Relaxed point defects in LaAl2 (P6/mmm)

Each is one defect in a periodic cell, named by the atoms that it adds and removes. Nearby atoms may have rearranged, and its site needn't be the most stable one. Unless it was free, the lattice is the bulk crystal's, which may come from another functional.

One interstitial H atom (Al6HLa3), relaxed in r2SCAN with the lattice free:
10
Lattice="2.2289 -3.8607 8.8675 2.2289 3.8604 8.8676 -0.0001 -0.0002 13.3013" pbc="T T T"
La 0.006 -0.007 4.495
Al 2.23 1.355 11.078
Al 2.205 -1.211 11.179
La 0.065 0.111 13.363
H 2.23 1.355 13.736
Al 2.237 -1.245 15.613
Al 2.23 1.355 15.582
Al 2.25 -1.2 20.047
Al 2.23 1.355 20.01
La 4.391 0.102 26.664
